Relaxed point defects in NiOs15As32 (C2/m)

Each is one defect in a periodic cell, named by the atoms that it adds and removes. Nearby atoms may have rearranged, and its site needn't be the most stable one. Unless it was free, the lattice is the bulk crystal's, which may come from another functional.

One interstitial H atom (As64HNi2Os30, charge +1), loosely relaxed in r2SCAN:
97
Lattice="10.7995 0 0.006 0 12.2158 0 -0.004 0 12.3864" pbc="T T T"
Os 5.403 2.942 0.006
Ni 5.388 6.134 0.005
Os 10.793 6.111 0.007
Os 10.795 9.071 0.007
Os 5.396 9.255 0.004
Ni 0.006 12.157 0
Os 5.393 12.21 0.004
As 9.1 1.403 0.839
As 3.589 1.501 0.817
As 3.701 4.597 0.812
As 3.683 7.623 0.817
As 8.984 7.633 0.825
As 3.598 10.71 0.826
As 9.072 10.691 0.822
As 8.979 4.708 0.868
As 6.323 3.017 2.263
As 0.921 3.086 2.258
As 0.935 6.111 2.262
As 6.3 6.114 2.272
As 0.92 9.131 2.262
As 6.316 9.191 2.264
As 0.913 12.205 2.263
As 6.327 12.212 2.267
Os 2.667 1.518 3.077
Os 8.134 1.505 3.099
Os 2.729 4.591 3.084
Os 8.069 4.592 3.097
Os 2.726 7.621 3.091
Os 8.068 7.628 3.091
Os 2.673 10.691 3.086
Os 8.123 10.696 3.096
As 4.471 3.037 3.923
As 9.862 3.064 3.925
As 4.473 6.107 3.933
As 9.869 6.112 3.929
As 9.87 9.147 3.93
As 4.471 9.17 3.927
As 4.467 12.213 3.923
As 9.877 12.205 3.935
As 1.768 1.522 5.357
As 7.176 1.522 5.365
As 1.78 4.581 5.354
As 7.164 4.573 5.373
As 1.778 7.634 5.364
As 7.167 7.636 5.37
As 1.769 10.678 5.364
As 7.176 10.682 5.367
Os 5.395 3.041 6.199
Os 0.003 3.063 6.182
Os 5.395 6.106 6.199
Os 10.795 6.106 6.201
Os 10.794 9.149 6.201
Os 5.396 9.169 6.198
Os 5.396 12.214 6.197
Os 10.796 12.212 6.199
As 3.615 1.523 7.027
As 9.024 1.529 7.024
As 3.627 4.579 7.023
As 9.014 4.582 7.029
As 3.623 7.641 7.029
As 9.013 7.637 7.033
As 3.614 10.686 7.028
As 9.022 10.683 7.03
As 0.979 3.066 8.411
As 6.319 3.038 8.472
As 0.922 6.111 8.471
As 6.314 6.107 8.467
As 0.919 9.149 8.465
As 6.318 9.172 8.469
As 0.914 12.207 8.462
As 6.323 12.214 8.472
Os 2.658 1.509 9.299
Os 8.13 1.515 9.308
Os 2.721 4.587 9.307
Os 8.068 4.592 9.304
Os 2.717 7.627 9.306
Os 8.063 7.621 9.304
Os 2.664 10.698 9.3
Os 8.118 10.693 9.309
As 9.916 3.081 10.018
As 4.47 3.016 10.137
As 4.48 6.11 10.13
As 9.856 6.113 10.132
As 9.869 9.13 10.132
As 4.471 9.189 10.131
As 4.458 12.21 10.129
As 9.883 12.201 10.131
As 1.686 1.483 11.579
As 7.196 1.486 11.574
As 1.801 4.617 11.569
As 7.082 4.617 11.585
As 1.796 7.616 11.568
As 7.098 7.62 11.576
As 1.717 10.691 11.574
As 7.191 10.709 11.569
H 9.236 3.183 11.892
Os 10.75 3.161 12.367

One interstitial H atom (As64HNi2Os30, charge -1), relaxed in r2SCAN:
97
Lattice="10.7995 0 0.006 0 12.2158 0 -0.004 0 12.3864" pbc="T T T"
Os 10.774 9.02 0.021
Os 5.389 9.302 0.038
As 3.59 1.529 0.827
As 9.066 1.54 0.828
As 3.657 4.579 0.822
As 9.005 4.586 0.839
As 3.71 7.558 0.798
As 8.978 7.561 0.845
As 3.513 10.787 0.765
As 9.118 10.759 0.838
H 4.906 9.601 1.562
As 0.913 0.025 2.265
As 6.305 0.041 2.263
As 6.314 3.023 2.265
As 0.919 3.077 2.268
As 6.278 6.034 2.259
As 0.942 6.102 2.262
As 0.879 9.119 2.288
As 6.542 9.18 2.367
Os 2.681 1.529 3.09
Os 8.119 1.554 3.092
Os 8.075 4.539 3.094
Os 2.715 4.578 3.092
Os 8.079 7.383 3.093
Os 2.746 7.621 3.09
Os 2.656 10.691 3.069
Os 8.136 10.93 3.09
As 9.91 0.049 3.942
As 4.47 3.037 3.926
As 9.876 3.061 3.935
As 4.467 6.087 3.928
As 9.903 6.065 3.928
As 9.743 9.141 3.898
As 4.509 9.162 3.917
As 4.458 12.208 3.919
As 7.191 10.726 5.346
As 1.778 1.529 5.37
As 7.168 1.531 5.361
As 1.779 4.57 5.365
As 7.166 4.558 5.365
As 1.773 7.643 5.356
As 7.178 7.584 5.353
As 1.753 10.665 5.351
Os 0.013 0.011 6.198
Os 5.382 0 6.204
Os 5.39 3.04 6.204
Os 0.003 3.058 6.204
Os 0.016 6.097 6.2
Os 5.381 6.089 6.204
Os 10.769 9.146 6.2
Os 5.421 9.169 6.187
As 3.614 1.526 7.033
As 9.021 1.531 7.025
As 3.616 4.573 7.027
As 9.019 4.579 7.029
As 3.631 7.644 7.025
As 9.009 7.623 7.034
As 3.612 10.677 7.021
As 9.025 10.693 7.031
As 0.911 0.002 8.464
As 6.315 3.042 8.468
As 0.92 3.063 8.468
As 0.923 6.114 8.472
As 6.307 6.096 8.467
As 0.909 9.142 8.456
As 6.331 9.175 8.467
As 6.316 12.21 8.472
Os 2.668 1.511 9.304
Os 8.106 1.52 9.306
Os 2.709 4.587 9.304
Os 8.068 4.584 9.304
Os 2.727 7.617 9.315
Os 8.045 7.611 9.306
Os 2.645 10.705 9.301
Os 8.118 10.696 9.321
As 9.875 0.012 10.135
As 4.464 3.026 10.125
As 9.867 3.073 10.13
As 4.478 6.091 10.129
As 9.856 6.101 10.133
As 9.854 9.113 10.147
As 4.463 9.197 10.129
As 4.451 12.21 10.125
As 1.717 1.528 11.571
As 7.18 1.51 11.568
As 1.787 4.601 11.563
As 7.126 4.576 11.579
As 1.791 7.606 11.577
As 7.064 7.571 11.6
As 1.615 10.716 11.557
As 7.211 10.735 11.598
Os 5.368 0.024 12.383
Ni 10.794 0.127 12.387
Os 5.379 2.981 12.381
Os 10.794 3.124 12.388
Ni 5.38 5.966 12.384
Os -0.003 6.083 12.381
